Relaxed point defects in Ag5BiF8 (I-4m2)

Each is one defect in a periodic cell, named by the atoms that it adds and removes. Nearby atoms may have rearranged, and its site needn't be the most stable one. Unless it was free, the lattice is the bulk crystal's, which may come from another functional.

One F vacancy (Ag20Bi4F31, charge +1), loosely relaxed in r2SCAN:
55
Lattice="0 7.4778 -7.4188 7.4778 0 -7.4188 -7.4778 0 -7.4188" pbc="T T T"
Ag -1.81 7.476 -19.968
F 0.05 5.943 -19.64
F -1.557 7.466 -17.602
Ag 0.02 5.622 -17.259
Bi -3.641 7.475 -16.775
Bi 3.744 7.476 -16.729
Ag -1.93 3.799 -16.141
Ag 1.879 3.756 -16.113
F 3.765 5.27 -16.072
F -3.863 5.367 -15.806
F -0.034 5.027 -14.974
F 0.181 2.217 -14.877
Ag 0.071 7.465 -14.861
F 5.145 7.476 -14.81
Ag -7.298 7.469 -14.737
F 2.431 7.472 -14.742
F -2.205 3.713 -13.757
F 2.207 3.787 -13.656
Ag 3.755 5.622 -13.602
Ag -3.749 5.593 -13.524
Bi 0.005 3.726 -12.984
Ag 1.851 0.006 -12.429
F 0.04 5.935 -12.331
Ag 1.848 7.468 -12.312
F 0.039 1.534 -12.196
F 3.651 1.356 -11.332
F -3.82 6.121 -11.331
F -3.842 1.345 -11.184
Ag -3.776 3.729 -11.162
Ag 3.701 3.735 -11.153
F 3.633 6.11 -11.173
F -6.139 3.706 -11.028
F 6.066 3.703 -11.034
F -1.42 3.788 -11.039
F 1.325 3.769 -11.028
F 1.537 0.005 -9.939
Ag -0.045 5.607 -9.864
Ag -0.002 1.85 -9.823
F 3.75 2.207 -8.654
Ag -1.916 3.682 -8.722
Ag 1.869 3.728 -8.705
F -3.854 2.113 -8.41
F -0.029 2.425 -7.543
F 0.154 5.238 -7.468
F -2.316 0 -7.367
F -2.201 3.771 -6.34
Ag 3.757 1.852 -6.189
F 2.204 3.677 -6.249
Ag -3.736 1.886 -6.119
Bi 0.009 3.739 -5.56
Ag -1.822 0.007 -5.072
F 0.053 1.537 -4.882
F -1.543 0 -2.698
Ag -0.052 1.88 -2.424
F 1.535 0.006 -2.129

One F vacancy (Ag20Bi4F31, charge -1), loosely relaxed in r2SCAN:
55
Lattice="0 7.4778 -7.4188 7.4778 0 -7.4188 -7.4778 0 -7.4188" pbc="T T T"
F -0.067 6.035 -20.014
Ag -1.974 7.472 -19.809
Ag 0.781 6.111 -17.607
Bi 3.845 7.462 -16.624
Ag -1.743 4.09 -16.21
F -3.886 5.254 -15.974
F 4.04 5.26 -16.03
Ag 1.949 4.053 -15.944
Ag 0.033 7.454 -15.4
F 0.166 2.477 -14.996
F -0.02 5.134 -14.861
F 5.223 7.446 -14.763
F -2.364 7.472 -14.773
F 2.551 7.439 -14.599
F -2.211 3.733 -13.814
Ag -3.732 5.583 -13.554
F 2.211 3.762 -13.513
Ag 3.794 5.566 -13.539
Bi -0.079 3.723 -12.989
F -0.108 1.484 -12.545
Ag 1.651 7.473 -12.408
Ag 1.903 0.034 -12.31
F -0.136 5.917 -12.173
F -4.108 1.377 -11.213
F 3.73 1.402 -11.2
F -3.704 6.11 -11.221
F 3.439 6.104 -11.214
F -1.536 3.627 -11.105
F 5.94 3.93 -11.107
Ag -3.866 3.744 -10.955
Ag 3.594 3.748 -10.956
F 1.189 3.597 -10.925
F -6.266 3.933 -10.91
Ag 0.723 1.4 -10.182
F -1.815 0.058 -10.121
Ag -0.141 5.494 -9.822
F 1.342 7.449 -9.815
Bi -3.89 0.003 -9.28
Ag -1.585 3.218 -8.807
F -3.819 2.242 -8.607
F 4.011 2.184 -8.53
Ag 1.919 3.39 -8.528
F 0.168 4.926 -7.615
Ag 0.06 7.44 -7.493
F 0.002 2.262 -7.322
F -5.095 0.057 -7.179
F -2.186 3.74 -6.41
Ag -3.709 1.929 -6.157
Ag 3.769 1.891 -6.086
F 2.214 3.714 -6.087
Bi -0.069 3.771 -5.541
Ag -1.893 0.044 -5.052
F -0.108 1.605 -4.66
F -1.569 0.026 -2.579
Ag -0.066 1.995 -2.361

One Ag vacancy (Ag19Bi4F32, charge -1), loosely relaxed in r2SCAN:
55
Lattice="0 7.4778 -7.4188 7.4778 0 -7.4188 -7.4778 0 -7.4188" pbc="T T T"
Ag 0.121 7.474 -22.061
F -0.155 5.882 -19.757
F -1.551 7.466 -17.467
Ag 0.018 5.636 -17.377
Bi -3.72 7.472 -16.668
Ag -1.874 3.78 -16.118
Ag 1.869 3.757 -16.132
F -3.75 5.271 -15.98
F 3.746 5.268 -16.001
F 0.005 2.401 -14.956
F 0.017 5.127 -14.992
F -2.298 7.475 -14.799
Ag 0.106 7.475 -14.845
F -5.032 7.474 -14.674
F 2.206 3.731 -13.703
F -2.222 3.805 -13.694
Ag 3.77 5.575 -13.585
Ag -3.844 5.69 -13.515
Bi -0.01 3.748 -12.995
Ag -1.92 0.001 -12.471
Ag -1.868 7.472 -12.466
F -0.156 1.594 -12.312
F 0.024 5.969 -12.271
F -3.765 1.382 -11.216
F 3.769 1.374 -11.215
Ag -3.75 3.747 -11.158
Ag 3.731 3.724 -11.158
F -3.717 6.091 -11.206
F 3.712 6.096 -11.22
F -6.132 3.744 -11.047
F 1.355 3.723 -11.049
F 6.106 3.673 -11.034
F -1.37 3.824 -11.035
F -1.527 7.473 -10.076
Ag -0.007 1.847 -9.941
Ag -0.019 5.634 -9.835
F 1.491 0.009 -9.698
Bi 3.743 0.008 -9.337
Ag -1.886 3.7 -8.705
Ag 1.872 3.727 -8.715
F -3.761 2.201 -8.556
F 3.745 2.217 -8.601
F 0.017 2.347 -7.572
F 0.003 5.063 -7.542
F 5.226 0.002 -7.406
F 2.532 0.01 -7.211
F -2.222 3.678 -6.279
F 2.198 3.731 -6.28
Ag 3.784 1.905 -6.176
Ag -3.83 1.782 -6.097
Bi -0.019 3.726 -5.574
Ag 1.879 0.004 -4.93
F 0.016 1.512 -4.855
F 1.53 0.007 -2.483
Ag -0.031 1.846 -2.415

One Bi vacancy (Ag20Bi3F32, charge -3), loosely relaxed in r2SCAN:
55
Lattice="0 7.4778 -7.4188 7.4778 0 -7.4188 -7.4778 0 -7.4188" pbc="T T T"
Ag 0.004 7.391 -22.134
F 0.004 5.929 -19.707
Ag 0.026 5.695 -17.397
Bi 3.745 7.475 -16.685
F -3.561 5.265 -16.108
F 3.57 5.26 -16.076
Ag -1.679 3.73 -15.875
Ag 1.672 3.751 -15.817
F 0.004 2.125 -15.186
F -0.013 5.36 -15.189
F -5.038 7.252 -14.732
F 5.037 7.28 -14.711
F -2.4 3.752 -13.608
Ag -3.636 5.615 -13.632
Ag 3.652 5.602 -13.616
F 2.413 3.725 -13.548
Ag -1.867 0.087 -12.352
F 0.013 1.321 -12.409
F -0.016 6.144 -12.399
Ag 1.862 7.377 -12.363
Ag 1.884 0.099 -12.333
Ag -1.884 7.374 -12.33
F -3.942 1.292 -11.268
Ag 3.808 3.73 -11.256
F 3.937 6.175 -11.258
F 3.969 1.299 -11.241
Ag -3.838 3.742 -11.248
F -3.975 6.178 -11.246
F -6.125 3.722 -11.03
F 6.102 3.749 -11.042
F -1.631 3.744 -10.8
F 1.598 3.728 -10.785
Ag -0.023 2.063 -10.142
Ag 0 5.408 -10.13
F -1.524 0.172 -9.893
F 1.524 0.205 -9.857
F -1.522 7.277 -9.861
F 1.531 7.3 -9.901
Bi -3.732 0.005 -9.289
F -3.939 2.219 -8.694
F 3.892 2.206 -8.649
Ag -1.949 3.717 -8.591
Ag 1.946 3.75 -8.575
F 0.012 2.378 -7.507
F -0.015 5.098 -7.514
Ag -0.011 0.087 -7.298
F -2.444 0.226 -7.305
F 2.443 0.188 -7.29
F -2.19 3.73 -6.27
F 2.189 3.742 -6.254
Ag -3.84 1.854 -6.221
Ag 3.838 1.88 -6.189
Bi 0.005 3.75 -5.558
F -0.007 1.548 -4.87
Ag -0.011 1.778 -2.553

One Bi vacancy (Ag20Bi3F32, charge -2, atomic moments summing to 1 μB), loosely relaxed in r2SCAN:
55
Lattice="0 7.4778 -7.4188 7.4778 0 -7.4188 -7.4778 0 -7.4188" pbc="T T T"
F -0.007 5.943 -19.766
Ag 0.051 5.749 -17.461
Bi -3.75 7.473 -16.745
F -3.467 5.266 -16.127
F 3.552 5.263 -16.046
Ag -1.612 3.773 -15.845
Ag 1.629 3.72 -15.712
F -0.09 2.086 -15.243
F 0.163 5.415 -15.229
F -5.035 7.2 -14.73
F 5.059 7.32 -14.719
F -2.365 3.805 -13.623
Ag -3.634 5.626 -13.643
Ag 3.652 5.603 -13.602
F 2.43 3.681 -13.473
F 0.046 1.323 -12.464
Ag -1.864 0.088 -12.372
F -0.064 6.133 -12.436
Ag 1.839 7.363 -12.378
Ag 1.9 0.098 -12.314
Ag -1.901 7.387 -12.327
F -3.943 1.301 -11.285
F 3.908 6.16 -11.261
F 4.025 1.299 -11.239
Ag -3.895 3.749 -11.163
Ag 3.824 3.71 -11.182
F -4.045 6.161 -11.243
F -6.161 3.73 -10.965
F 6.103 3.755 -10.989
F -1.702 3.604 -10.762
F 1.631 3.843 -10.711
Ag -0.003 2.118 -10.225
Ag -0.043 5.34 -10.207
F -1.532 0.191 -9.926
F -1.528 7.153 -9.851
F 1.525 7.255 -9.917
F 1.515 0.327 -9.838
Bi 3.731 0.004 -9.233
F -4.057 2.229 -8.717
F 3.918 2.209 -8.642
Ag -1.982 3.694 -8.516
Ag 1.996 3.76 -8.473
F 0.016 2.393 -7.545
F -0.007 5.081 -7.549
Ag -0.013 0.128 -7.385
Ag 0.027 7.359 -7.373
F 2.442 0.185 -7.278
F -2.425 0.282 -7.325
Ag -3.823 1.828 -6.246
Ag 3.874 1.916 -6.181
F -2.206 3.741 -6.211
F 2.204 3.739 -6.154
Bi -0.009 3.737 -5.555
F -0.006 1.533 -4.924
Ag -0.023 1.719 -2.628

One interstitial F atom (Ag20Bi4F33, charge +1), relaxed in r2SCAN:
57
Lattice="0 7.4778 -7.4188 7.4778 0 -7.4188 -7.4778 0 -7.4188" pbc="T T T"
Ag -1.984 7.406 -19.915
F 0.033 6.016 -19.821
Ag 0.165 5.918 -17.37
Bi 3.793 7.449 -16.889
Ag 1.748 3.826 -16.176
Ag -1.962 3.697 -16.149
F -3.692 5.375 -15.96
F 2.107 6.14 -15.922
F 0.066 2.292 -14.963
F -0.278 5.056 -14.933
Ag 0.119 7.362 -14.838
F 5.014 7.445 -14.768
Ag 3.649 5.595 -14.005
F -2.264 3.537 -13.664
F 2.148 3.841 -13.716
Ag -3.641 5.618 -13.609
F 5.205 3.861 -13.368
Bi -0.054 3.673 -13.021
Ag 1.834 0.142 -12.581
F -0.133 1.508 -12.385
F -0.276 5.859 -12.314
Ag 1.599 7.15 -11.95
F -4.032 1.354 -11.402
F -3.76 6.27 -11.411
F 4.06 1.592 -11.252
F 3.705 6.032 -11.258
F -5.891 3.946 -11.169
F -1.424 3.557 -11.102
F 1.344 3.8 -11.102
Ag 3.839 3.814 -11.147
Ag -3.656 3.764 -11.045
F 6.362 3.99 -10.871
F 1.7 0.474 -10.335
F -1.623 0.067 -10.189
Ag -0.05 1.886 -9.87
Ag -0.425 5.412 -9.845
F 1.427 7.154 -9.737
Bi -3.751 0.024 -9.321
F -2.928 5.264 -9.064
Ag 1.828 3.827 -8.822
F -3.932 2.281 -8.744
F 3.63 2.177 -8.51
Ag -1.857 3.329 -8.345
F -2.285 0.207 -7.527
F -0.084 5.029 -7.528
Ag -0.025 7.374 -7.466
F -0.02 2.215 -7.397
F -4.987 0.09 -7.326
F 2.293 0.329 -6.466
F 2.173 3.888 -6.466
Ag -3.78 1.985 -6.242
Ag 3.668 1.965 -6.23
Bi 0.074 3.801 -5.498
Ag -1.825 0.207 -5.159
F 0.039 1.629 -4.623
F -1.497 0.049 -2.674
Ag 0.003 1.851 -2.358

One interstitial F atom (Ag20Bi4F33, charge -1), loosely relaxed in r2SCAN:
57
Lattice="0 7.4778 -7.4188 7.4778 0 -7.4188 -7.4778 0 -7.4188" pbc="T T T"
F -0.428 6.139 -20.293
Ag 1.761 7.229 -19.714
F -1.514 7.358 -17.234
Ag 0.105 5.637 -17.128
Bi -3.739 7.434 -16.597
Ag -1.822 3.673 -16.071
Ag 1.839 3.731 -16.135
F -3.605 5.224 -16.034
F 3.599 5.277 -15.914
F 0.063 2.446 -15.042
F -0.106 5.193 -14.81
F -5.188 7.272 -14.688
F -2.469 7.456 -14.659
F 2.198 3.777 -13.705
F -2.207 3.652 -13.605
Ag -3.727 5.54 -13.508
Ag 3.798 5.635 -13.513
Bi 0.047 3.709 -12.931
Ag -2.036 0.252 -12.34
F 0.071 1.523 -12.295
Ag -1.897 7.284 -12.314
F 0.137 5.914 -12.189
F -6.021 4.936 -11.432
F 3.637 1.337 -11.161
Ag 3.909 3.743 -11.185
F 3.607 6.188 -11.193
Ag -3.938 3.745 -11.066
F 1.523 3.655 -11.118
F -3.466 6.033 -11.096
F 6.215 4.133 -10.994
F -3.358 1.519 -10.939
F -1.234 3.761 -10.944
F 1.524 0.095 -9.875
Ag 0.033 5.73 -9.854
Ag -0.107 1.859 -9.811
Bi 3.751 0.03 -9.192
Ag 1.86 3.768 -8.902
Ag -2.121 3.598 -8.723
F 3.75 2.225 -8.555
F -3.931 2.13 -8.336
F -0.326 4.867 -7.794
Ag -0.042 7.468 -7.517
F 0.114 2.263 -7.439
F 2.404 0.06 -7.252
F 5.091 0.054 -7.285
Ag -0.04 0.015 -7.207
F 2.091 4.045 -6.655
F -2.277 3.714 -6.253
Ag 3.514 2.053 -6.125
Ag -3.832 1.788 -5.988
Bi -0.031 3.827 -5.655
Ag 1.861 0.068 -4.933
F -0.851 1.8 -4.847
F 1.653 2.382 -4.56
Ag 0.043 2.025 -2.651
F 1.543 0.154 -2.513
F -1.503 0.163 -2.42

One interstitial F atom (Ag20Bi4F33, charge +2, atomic moments summing to 1 μB), loosely relaxed in r2SCAN:
57
Lattice="0 7.4778 -7.4188 7.4778 0 -7.4188 -7.4778 0 -7.4188" pbc="T T T"
Ag 1.852 7.451 -20.075
F -0.076 5.981 -19.9
Ag 0.1 5.659 -17.398
Ag -1.91 3.884 -16.282
F 3.86 5.245 -16.181
Ag 1.924 3.921 -16.07
F -3.834 5.3 -15.918
F 1.865 7.348 -15.407
F 0.215 2.54 -15.084
F 5.149 7.404 -14.989
F -0.145 5.315 -14.912
F -2.145 3.692 -13.911
Ag 4.089 5.56 -13.722
F 2.254 4.054 -13.601
Ag -3.784 5.506 -13.621
Bi 0.018 3.725 -13.042
F -0.09 1.491 -12.588
Ag 1.325 7.441 -12.362
Ag -1.892 0.001 -12.269
F -0.238 5.805 -12.078
F -3.729 5.991 -11.352
F 3.75 1.497 -11.283
F -1.498 3.512 -11.195
Ag 3.676 3.805 -11.153
F -3.694 1.488 -11.111
F 1.283 3.577 -11.064
Ag -3.778 3.724 -11.127
F -6.058 3.87 -11.115
F 6.097 3.921 -11.135
F 3.818 6.059 -11.108
F 1.56 0.014 -10.518
Ag 0.037 1.787 -10.06
F 1.478 7.465 -9.972
F -1.508 0.001 -9.851
Ag -0.121 5.584 -9.79
Bi 3.699 0 -9.423
Bi -3.824 0.009 -9.317
Ag -1.844 3.535 -8.806
Ag 1.879 3.614 -8.733
F 3.788 2.157 -8.625
F -3.82 2.2 -8.464
F 0.064 4.995 -7.626
Ag -0.169 0.002 -7.536
Ag 7.375 0.044 -7.536
F -0.109 2.169 -7.506
F -5.241 0.01 -7.394
F -2.32 0.015 -7.302
F -2.181 3.741 -6.397
F 2.209 3.535 -6.326
Ag -3.828 1.956 -6.154
Ag 4.035 1.961 -6.229
F 3.261 0.004 -5.893
Bi 0.021 3.773 -5.606
Ag -1.976 0.024 -5.028
F -0.197 1.663 -4.715
F -1.614 0.025 -2.71
Ag -0.072 1.918 -2.409

One interstitial Ag atom (Ag21Bi4F32, charge +1), loosely relaxed in r2SCAN:
57
Lattice="0 7.4778 -7.4188 7.4778 0 -7.4188 -7.4778 0 -7.4188" pbc="T T T"
F -0.039 6.084 -20.262
Ag 0.077 5.218 -17.014
F -1.399 7.318 -16.788
Bi -3.66 7.471 -16.626
Ag -2.017 3.492 -16.196
F -3.507 5.302 -15.902
F 3.45 5.292 -15.915
F -0.014 2.61 -15.19
F 5.262 7.425 -14.936
F 0.004 5.251 -14.751
Ag 0.002 7.474 -14.639
F 2.174 3.505 -13.792
F -2.19 3.464 -13.744
Ag -3.392 5.443 -13.463
Ag 3.439 5.423 -13.481
Bi 0.011 3.654 -13.044
F 0.203 1.4 -12.87
Ag -5.222 7.404 -12.65
Ag 1.776 7.455 -12.388
F -0.039 5.826 -12.12
F -3.462 1.364 -11.153
F 3.52 1.366 -11.151
F 3.941 6.105 -11.155
Ag -0.124 0.079 -11.135
F -1.349 3.429 -11.101
F 1.388 3.56 -11.11
Ag -3.714 3.734 -11.129
Ag 3.761 3.729 -11.127
F -6.085 3.977 -11.117
F 6.125 3.986 -11.096
F -3.993 6.093 -11.136
F -1.657 7.454 -10.138
Ag 0.012 5.691 -9.87
Ag -0.004 2.33 -9.54
F 1.392 0.074 -9.434
Bi 3.638 0.008 -9.221
Ag -5.439 3.395 -8.804
Ag 2.046 4.035 -8.783
Ag -2.062 4.078 -8.769
F -3.469 2.187 -8.5
F 3.527 2.193 -8.501
F -0.023 4.855 -7.774
Ag 0.004 7.472 -7.613
F -5.252 0.007 -7.504
F 0.082 2.215 -7.319
F -2.616 0.008 -7.063
F 2.616 0.014 -7.064
F 2.185 4.049 -6.35
F -2.192 3.945 -6.327
Ag -3.499 2.014 -6.051
Ag 3.37 2.073 -6.067
Bi -0.004 3.834 -5.614
Ag 5.11 0.025 -5.314
Ag -1.789 0.036 -4.968
F 0.014 1.653 -4.694
F 1.646 0.019 -2.719
Ag -0.035 1.781 -2.45

One interstitial Ag atom (Ag21Bi4F32, charge +2, atomic moments summing to 1 μB), loosely relaxed in r2SCAN:
57
Lattice="0 7.4778 -7.4188 7.4778 0 -7.4188 -7.4778 0 -7.4188" pbc="T T T"
F 0.019 6.078 -20.277
Ag 0.065 5.189 -17.043
F -1.409 7.371 -16.754
Bi -3.678 7.476 -16.612
Ag 2.042 3.431 -16.213
Ag -2.029 3.507 -16.188
F -3.507 5.318 -15.887
F 3.478 5.302 -15.888
F -0.025 2.556 -15.221
F -5.301 7.466 -14.909
F 5.327 7.459 -14.922
F 0.011 5.302 -14.76
Ag 0.006 7.468 -14.664
F -2.182 3.494 -13.757
F 2.156 3.507 -13.811
Ag -3.433 5.44 -13.475
Ag 3.438 5.403 -13.474
Bi 0.006 3.667 -13.06
F 0.15 1.406 -12.902
Ag -5.196 7.411 -12.617
Ag 1.802 7.466 -12.357
F -0.026 5.842 -12.136
Ag -0.147 0.091 -11.138
F 3.525 1.349 -11.131
F -3.501 1.38 -11.123
F -1.361 3.48 -11.127
F 1.381 3.561 -11.135
Ag -3.706 3.724 -11.13
Ag 3.765 3.729 -11.126
F -6.059 3.927 -11.145
F 6.143 3.976 -11.12
F -3.933 6.069 -11.11
F 3.938 6.114 -11.128
F -1.642 7.465 -10.121
Ag 0.004 5.671 -9.899
Ag 0.001 2.355 -9.577
F 1.4 0.013 -9.426
Bi 3.656 0 -9.205
Ag -2.067 4.04 -8.753
Ag 2.066 4.037 -8.791
F -3.5 2.177 -8.481
F 3.53 2.18 -8.5
F -0.023 4.908 -7.8
Ag 0.014 7.47 -7.59
F 0.04 2.158 -7.332
F -2.566 0.015 -7.031
F 2.562 0.011 -7.041
F 2.173 4.022 -6.38
F -2.179 3.939 -6.327
Ag -3.518 2.026 -6.056
Ag 3.403 2.081 -6.083
Bi 0.004 3.822 -5.633
Ag 5.081 0.022 -5.275
Ag -1.806 0.027 -4.937
F 0.009 1.642 -4.709
F 1.631 0.015 -2.703
Ag -0.027 1.804 -2.477

One interstitial Bi atom (Ag20Bi5F32, charge +3), loosely relaxed in r2SCAN:
57
Lattice="0 7.4778 -7.4188 7.4778 0 -7.4188 -7.4778 0 -7.4188" pbc="T T T"
F 0.002 5.944 -19.587
Ag 0.054 6.433 -17.382
Bi -0.005 3.817 -16.698
Bi -3.751 7.475 -16.687
Bi 3.741 7.475 -16.686
F -4.115 5.375 -15.819
F 4.169 5.407 -15.789
F 0.039 2.272 -15.129
F -0.004 5.249 -15.023
F -2.302 7.123 -14.841
F 2.29 7.089 -14.847
F -2.212 3.723 -13.799
F 2.217 3.73 -13.775
Ag -3.808 5.609 -13.451
Ag 3.804 5.637 -13.434
Bi 0.001 3.737 -12.961
Ag -1.888 0.075 -12.529
Ag 1.907 0.07 -12.537
Ag -1.9 7.388 -12.532
Ag 1.873 7.402 -12.516
F 0.008 1.54 -12.378
F -0.007 5.919 -12.341
Ag -3.63 3.746 -11.187
Ag 3.619 3.737 -11.197
F -4.085 1.449 -11.116
F 4.14 1.452 -11.104
F -1.344 3.734 -11.144
F 1.335 3.737 -11.137
F -4.145 6.026 -11.109
F 4.081 6.037 -11.125
F -5.996 3.679 -10.899
F 5.981 3.732 -10.911
F -1.667 0.409 -10.167
F 1.688 0.482 -10.188
F -1.676 7.019 -10.177
F 1.634 7.116 -10.153
Ag -0.015 2.02 -9.877
Ag 0.015 5.476 -9.865
Ag -1.736 3.741 -8.685
Ag 1.726 3.75 -8.678
Ag 4.829 3.645 -8.596
Ag -4.843 3.752 -8.581
F -3.331 2.074 -8.372
F 3.263 2.051 -8.35
Ag -0.002 0.117 -7.351
F -5.185 0.337 -7.418
F 5.197 0.395 -7.44
F -0.006 2.395 -7.42
F -0.001 5.083 -7.412
Ag -0.001 7.375 -7.355
F 2.182 3.736 -6.194
F -2.193 3.753 -6.203
Ag 3.654 1.841 -6.003
Ag -3.649 1.854 -6.016
Bi -0.012 3.731 -5.604
F -0.014 1.518 -4.772
Ag -0.08 1.138 -2.537

F in place of one Ag atom (Ag19Bi4F33, charge -2), loosely relaxed in r2SCAN:
56
Lattice="0 7.4778 -7.4188 7.4778 0 -7.4188 -7.4778 0 -7.4188" pbc="T T T"
Ag 1.478 7.472 -20.324
F -0.007 5.741 -19.506
F 1.435 7.467 -17.707
Ag -0.018 5.618 -17.133
F -3.582 5.232 -16.218
F 3.614 5.245 -16.174
Ag -1.829 3.599 -15.938
Ag 1.808 3.627 -15.947
F -4.825 7.437 -14.973
F 0.001 0.001 -14.805
F -0.002 5.206 -14.785
Ag -0.003 7.475 -14.824
F -0.031 2.657 -14.707
Ag -3.884 5.644 -13.758
Ag 3.863 5.654 -13.748
F -2.245 3.896 -13.475
F 2.233 3.857 -13.519
Ag -1.478 0.011 -12.905
Bi 0.003 3.909 -12.729
Ag -1.876 7.463 -12.553
F 0.009 1.741 -12.079
F 0.009 6.062 -12.017
F 3.645 1.356 -11.458
F 3.833 6.124 -11.46
F -3.652 1.391 -11.443
F -3.816 6.089 -11.438
Ag 3.74 3.738 -11.163
Ag -3.738 3.739 -11.113
F -6.119 3.627 -10.819
F 6.09 3.641 -10.833
F 1.392 3.849 -10.828
F -1.356 3.858 -10.809
F -1.433 0.011 -10.285
F -1.718 7.474 -10.166
Ag 0.021 1.865 -9.71
Bi -3.591 0 -9.534
Bi 3.589 0.003 -9.53
Ag 0.006 6.007 -9.335
F -3.64 2.233 -8.755
F 3.598 2.249 -8.792
Ag -1.828 3.846 -8.524
Ag 1.84 3.885 -8.517
F -2.271 0.008 -7.508
F 2.266 0.012 -7.506
F 4.821 0.018 -7.547
F 0.014 2.267 -7.372
F 0.015 4.817 -7.301
Ag -3.871 1.811 -6.329
Ag 3.891 1.837 -6.341
F -2.237 3.607 -6.1
F 2.245 3.589 -6.065
Bi -0.003 3.567 -5.319
Ag 1.878 0.019 -5.139
F -0.009 1.42 -4.602
F 1.719 0.007 -2.753
Ag -0.004 1.465 -1.907

Ag in place of one F atom (Ag21Bi4F31, charge +2), loosely relaxed in r2SCAN:
56
Lattice="0 7.4778 -7.4188 7.4778 0 -7.4188 -7.4778 0 -7.4188" pbc="T T T"
Ag -1.792 7.466 -19.902
F 0.066 5.943 -19.667
F -1.296 7.462 -17.498
Ag 0.087 5.481 -17.261
Ag -1.901 3.713 -16.162
Ag 1.904 3.658 -16.138
F 3.699 5.267 -16.039
F -3.772 5.409 -15.857
F -0.034 5.059 -14.963
F 0.07 2.22 -14.939
Ag -0.005 7.475 -14.796
Ag -5.221 7.229 -14.707
F -2.17 3.62 -13.783
F 2.197 3.638 -13.742
Ag 3.634 5.547 -13.598
Ag -3.542 5.472 -13.466
Bi 0.012 3.731 -13.013
F 0.03 5.95 -12.315
Ag 1.866 7.456 -12.291
F 0.017 1.558 -12.227
Ag 1.786 0.01 -12.112
F 3.611 1.334 -11.334
F -3.642 1.354 -11.287
F -3.82 6.13 -11.289
F 3.831 6.11 -11.259
F -6.081 3.672 -11.101
Ag -3.738 3.738 -11.084
Ag 3.748 3.712 -11.149
F 6.1 3.704 -11.068
F -1.388 3.804 -11.072
F 1.398 3.806 -11.082
Ag 0.01 5.621 -9.914
F 1.441 0.014 -9.79
Ag 0.049 1.998 -9.832
Bi -3.414 0.019 -9.497
Bi 3.667 0.002 -9.23
Ag 1.906 3.831 -8.752
F 3.695 2.22 -8.652
Ag -1.886 3.787 -8.718
F -3.741 2.1 -8.532
Ag 7.151 0.051 -7.487
F -0.017 2.422 -7.541
F 0 5.321 -7.515
F -2.414 0.004 -7.292
F 2.332 0.006 -7.279
F 4.882 0.006 -7.274
F 2.175 3.864 -6.368
F -2.209 3.761 -6.336
Ag -3.687 1.875 -6.166
Ag 3.587 1.929 -6.198
Bi -0.006 3.749 -5.6
Ag -1.81 0.025 -4.927
F 0.062 1.544 -4.895
F -1.557 0.014 -2.508
Ag 0.024 1.871 -2.495
F 1.693 -0.001 -2.187

Ag in place of one Bi atom (Ag21Bi3F32, charge -2), loosely relaxed in r2SCAN:
56
Lattice="0 7.4778 -7.4188 7.4778 0 -7.4188 -7.4778 0 -7.4188" pbc="T T T"
Ag 0 7.448 -22.178
F 0.001 5.929 -19.667
Ag 0.007 5.666 -17.334
Bi -3.745 7.477 -16.688
F -3.607 5.267 -16.051
Ag -1.745 3.723 -15.985
Ag 1.74 3.756 -15.97
F 3.631 5.266 -16.04
F 0.018 2.214 -15.117
F -0.019 5.262 -15.116
F -5.066 7.323 -14.717
F 5.064 7.356 -14.713
F -2.334 3.733 -13.657
F 2.337 3.746 -13.638
Ag -3.663 5.603 -13.593
Ag 3.688 5.608 -13.584
Ag -0.003 3.739 -12.986
Ag -1.866 0.057 -12.383
Ag 1.86 0.073 -12.376
Ag -1.866 7.409 -12.369
Ag 1.861 7.421 -12.384
F -0.005 1.406 -12.314
F 0 6.074 -12.317
F -3.861 1.323 -11.245
F 3.888 1.323 -11.24
Ag -3.779 3.744 -11.207
Ag 3.77 3.736 -11.21
F -3.895 6.162 -11.244
F 3.856 6.153 -11.244
F -6.091 3.731 -11.052
F 6.085 3.75 -11.055
F 1.519 3.723 -10.852
F -1.531 3.753 -10.854
Ag -0.016 1.994 -9.984
Ag 0.006 5.486 -9.987
F -1.532 0.105 -9.928
F 1.526 0.13 -9.914
F -1.527 7.349 -9.911
F 1.526 7.371 -9.929
Bi 3.747 0 -9.256
F -3.879 2.215 -8.637
F 3.84 2.209 -8.612
Ag -1.934 3.728 -8.633
Ag 1.934 3.753 -8.629
F 0.011 2.351 -7.489
F -0.013 5.127 -7.486
Ag -0.009 0.029 -7.336
F 2.408 0.117 -7.3
F -2.418 0.161 -7.299
F -2.191 3.734 -6.301
F 2.189 3.746 -6.299
Ag -3.815 1.873 -6.176
Ag 3.791 1.874 -6.163
Bi 0.002 3.737 -5.554
F -0.005 1.55 -4.829
Ag -0.01 1.812 -2.497
